Relaxed structures: C2/c BiVO4(110) on P42/mnm MnF2(100)

2 cells of BiVO4(110) on 4 of MnF2(100), with [1-10] along [001]; the film is strained by +2.8% and −4.2% in the plane and +1.5% along its normal. The learned potential PET-MAD placed the film on the substrate, for up to three pairs of terminations. DFT then relaxed up to 6 Å on each side of the interface, with the rest of the substrate held and the rest of the film rigid, and the same atoms of each slab alone.

The interface (16 Bi, 64 F, 32 Mn, 64 O and 16 V atoms), relaxed in r2SCAN+rVV10:
192
Lattice="-6.5793 0 0 -3.2897 -9.6708 0 0 0 51.84" pbc="T T F"
F -6.579 -8.201 6.617
F -3.29 -8.201 6.617
F -6.579 -3.366 6.617
F -3.29 -3.366 6.617
Mn -8.224 -7.253 7.565
Mn -4.934 -7.253 7.565
Mn -4.934 -2.418 7.565
Mn -1.645 -2.418 7.565
F -6.579 -6.305 8.513
F -3.29 -6.305 8.513
F -6.579 -1.47 8.513
F -3.29 -1.47 8.513
F -8.224 -8.723 9.035
F -4.934 -8.723 9.035
F -4.934 -3.887 9.035
F -1.645 -3.887 9.035
Mn -6.579 -4.835 9.983
Mn -3.29 -4.835 9.983
Mn -3.29 0 9.983
Mn 0 0 9.983
F -8.224 -5.784 10.931
F -4.934 -5.784 10.931
F -4.934 -0.948 10.931
F -1.645 -0.948 10.931
F -6.579 -8.201 11.452
F -3.29 -8.201 11.452
F -6.579 -3.366 11.452
F -3.29 -3.366 11.452
Mn -8.224 -7.253 12.4
Mn -4.934 -7.253 12.4
Mn -4.934 -2.418 12.4
Mn -1.645 -2.418 12.4
F -6.579 -6.305 13.349
F -3.29 -6.305 13.349
F -6.579 -1.47 13.349
F -3.29 -1.47 13.349
F -8.224 -8.723 13.87
F -4.934 -8.723 13.87
F -4.934 -3.887 13.87
F -1.645 -3.887 13.87
Mn -6.579 -4.835 14.818
Mn -3.29 -4.835 14.818
Mn -3.29 0 14.818
Mn 0 0 14.818
F -8.224 -5.784 15.766
F -4.934 -5.784 15.766
F -4.934 -0.948 15.766
F -1.645 -0.948 15.766
F -6.579 -8.201 16.288
F -3.29 -8.201 16.288
F -6.579 -3.366 16.288
F -3.29 -3.366 16.288
Mn -8.224 -7.253 17.236
Mn -4.934 -7.253 17.236
Mn -4.934 -2.418 17.236
Mn -1.645 -2.418 17.236
F -6.579 -6.305 18.184
F -3.29 -6.305 18.184
F -6.579 -1.47 18.184
F -3.29 -1.47 18.184
F -8.224 -8.723 18.706
F -4.934 -8.723 18.706
F -4.934 -3.887 18.706
F -1.645 -3.887 18.706
Mn -6.579 -4.835 19.654
Mn -3.29 -4.835 19.654
Mn -3.29 0 19.654
Mn 0 0 19.654
F -8.21 -5.87 20.511
F -4.971 -5.851 20.529
F -1.622 -1.054 20.481
F -4.935 -0.994 20.535
F -3.358 -8.268 21.197
F -6.535 -3.394 21.163
F -6.589 -8.291 21.253
F -3.271 -3.483 21.267
Mn -8.3 -7.271 22.06
Mn -5.008 -7.193 22.113
Mn -4.897 -2.354 22.087
Mn -1.558 -2.426 22.062
F -3.345 -6.052 22.639
F -3.158 -1.231 22.641
F -6.535 -1.298 22.922
F -6.738 -6.213 23.003
F -8.148 -8.605 23.691
F -5.178 -3.666 23.653
F -4.71 -8.43 23.783
F -1.747 -3.706 23.777
Mn -3.545 -4.719 24.147
Mn -6.339 -9.554 24.189
Mn -6.209 -0.243 24.69
Mn -6.962 -5.056 24.775
F -5.066 -5.845 24.995
F -4.341 -1.214 24.963
F -2.313 -6.024 25.11
F -1.536 -0.996 25.145
O -9.313 -9.425 26.647
O -7.422 -4.52 26.696
Bi -4.058 -7.022 26.87
Bi -2.624 -2.197 26.924
O -6.285 -6.959 27.265
O -4.776 -2.14 27.446
O -3.011 -0.116 27.521
O -4.541 -4.949 27.563
V -7.306 -5.75 27.859
V -5.83 -0.909 27.892
O -2.255 -6.563 28.115
O -0.757 -1.752 28.108
O -4.317 -8.328 28.757
O -2.672 -3.509 28.818
V -5.832 -9.14 29.052
V -4.176 -4.327 29.116
O -6.862 -5.108 29.433
O -5.362 -0.26 29.448
O -6.798 -7.96 29.864
O -5.136 -3.14 29.961
O -4.039 -5.685 30.133
O -2.433 -0.806 30.096
Bi -9.123 -7.806 30.256
Bi -7.458 -2.992 30.264
Bi -5.909 -6.33 31.466
Bi -4.271 -1.49 31.462
O -4.407 -8.365 31.599
O -2.754 -3.524 31.611
O -8.269 -6.102 31.885
O -6.633 -1.276 31.892
O -8.198 -8.91 32.241
O -6.553 -4.074 32.241
V -2.671 -4.912 32.631
V -1.026 -0.076 32.631
O -4.177 -5.697 32.915
O -2.533 -0.862 32.915
O -6.175 -7.613 33.526
O -4.53 -2.778 33.526
V -7.682 -8.394 33.811
V -6.037 -3.558 33.811
O -3.8 -9.23 34.202
O -2.155 -4.395 34.202
O -8.628 -7.212 34.607
O -6.983 -2.377 34.607
O -5.976 -4.936 34.858
O -4.331 -0.101 34.858
Bi -4.453 -6.984 34.995
Bi -2.808 -2.149 34.995
Bi -7.788 -5.527 36.195
Bi -6.143 -0.692 36.195
O -6.265 -7.579 36.33
O -4.62 -2.744 36.33
O -3.609 -5.302 36.589
O -1.964 -0.466 36.589
O -3.504 -8.116 36.989
O -1.859 -3.281 36.989
V -6.201 -8.954 37.379
V -4.556 -4.118 37.379
O -6.062 -4.904 37.663
O -4.418 -0.068 37.663
O -8.06 -6.82 38.273
O -6.415 -1.985 38.273
V -2.988 -7.601 38.559
V -1.343 -2.765 38.559
O -5.685 -8.437 38.95
O -4.041 -3.602 38.95
O -3.933 -6.419 39.355
O -2.289 -1.583 39.355
O -9.439 -8.978 39.575
O -7.794 -4.142 39.575
Bi -6.31 -6.196 39.707
Bi -4.665 -1.361 39.707
Bi -4.767 -9.519 40.968
Bi -3.122 -4.684 40.968
O -8.159 -6.901 41.057
O -6.514 -2.066 41.057
O -7.041 -9.431 41.339
O -5.396 -4.596 41.339
O -5.296 -7.428 41.81
O -3.652 -2.592 41.81
V -8.005 -8.213 42.106
V -6.361 -3.378 42.106
O -9.498 -9.106 42.42
O -7.853 -4.27 42.42
O -3.325 -5.837 43.044
O -1.68 -1.002 43.044
V -4.811 -6.748 43.368
V -3.166 -1.913 43.368
O -7.644 -7.558 43.629
O -5.999 -2.722 43.629
O -5.905 -5.608 44.036
O -4.26 -0.772 44.036
Bi -8.071 -5.425 44.244
Bi -6.426 -0.59 44.244
O -4.424 -7.91 44.454
O -2.779 -3.075 44.454

The strained slab of C2/c BiVO4(110) alone (16 Bi, 64 O and 16 V atoms), relaxed in r2SCAN+rVV10:
96
Lattice="-6.5793 0 0 -3.2897 -9.6708 0 0 0 30.72" pbc="T T F"
O -9.56 -8.846 6.512
O -7.916 -4.01 6.512
Bi -4.251 -6.51 6.717
Bi -2.606 -1.675 6.717
O -6.426 -6.318 6.934
O -4.78 -1.484 6.935
O -6.33 -9.208 7.317
O -4.685 -4.373 7.317
V -7.528 -5.184 7.592
V -5.883 -0.349 7.593
O -2.431 -6.104 7.906
O -0.786 -1.268 7.906
O -4.485 -7.651 8.537
O -2.841 -2.816 8.537
V -5.976 -8.555 8.844
V -4.331 -3.72 8.844
O -8.702 -9.338 9.154
O -7.057 -4.503 9.154
O -6.946 -7.344 9.623
O -5.301 -2.508 9.623
O -4.174 -5.036 9.887
O -2.529 -0.201 9.887
Bi -2.641 -7.252 9.998
Bi -0.996 -2.416 9.998
Bi -6.038 -5.744 11.238
Bi -4.394 -0.908 11.238
O -4.546 -7.801 11.365
O -2.902 -2.966 11.365
O -8.378 -5.53 11.643
O -6.733 -0.694 11.643
O -8.313 -8.338 12.001
O -6.668 -3.502 12.001
V -4.431 -9.175 12.391
V -2.786 -4.34 12.391
O -4.292 -5.125 12.675
O -2.647 -0.29 12.675
O -6.289 -7.041 13.286
O -4.644 -2.206 13.286
V -7.797 -7.822 13.571
V -6.152 -2.986 13.571
O -3.915 -8.658 13.962
O -2.27 -3.823 13.962
O -8.742 -6.64 14.367
O -7.098 -1.805 14.367
O -7.736 -9.199 14.618
O -6.091 -4.364 14.618
Bi -4.568 -6.412 14.755
Bi -2.923 -1.577 14.755
Bi -7.903 -4.955 15.955
Bi -6.258 -0.12 15.955
O -6.38 -7.007 16.09
O -4.735 -2.172 16.09
O -5.369 -9.565 16.349
O -3.724 -4.73 16.349
O -3.619 -7.544 16.749
O -1.974 -2.709 16.749
V -6.316 -8.382 17.139
V -4.671 -3.546 17.139
O -7.822 -9.167 17.423
O -6.177 -4.332 17.423
O -8.175 -6.248 18.034
O -6.53 -1.413 18.034
V -3.103 -7.029 18.319
V -1.458 -2.193 18.319
O -5.8 -7.865 18.71
O -4.156 -3.03 18.71
O -4.048 -5.847 19.115
O -2.404 -1.011 19.115
O -2.974 -8.406 19.335
O -1.329 -3.57 19.335
Bi -6.425 -5.624 19.467
Bi -4.78 -0.789 19.467
Bi -4.882 -8.947 20.728
Bi -3.237 -4.112 20.728
O -8.274 -6.329 20.817
O -6.629 -1.494 20.817
O -7.156 -8.859 21.099
O -5.511 -4.024 21.099
O -5.411 -6.856 21.57
O -3.767 -2.02 21.57
V -8.12 -7.641 21.866
V -6.476 -2.806 21.866
O -3.034 -8.534 22.18
O -1.389 -3.698 22.18
O -3.44 -5.265 22.804
O -1.795 -0.429 22.804
V -4.926 -6.176 23.128
V -3.281 -1.341 23.128
O -7.759 -6.986 23.389
O -6.114 -2.15 23.389
O -6.02 -5.036 23.796
O -4.375 -0.2 23.796
Bi -8.186 -4.853 24.004
Bi -6.541 -0.018 24.004
O -4.539 -7.338 24.214
O -2.894 -2.503 24.214
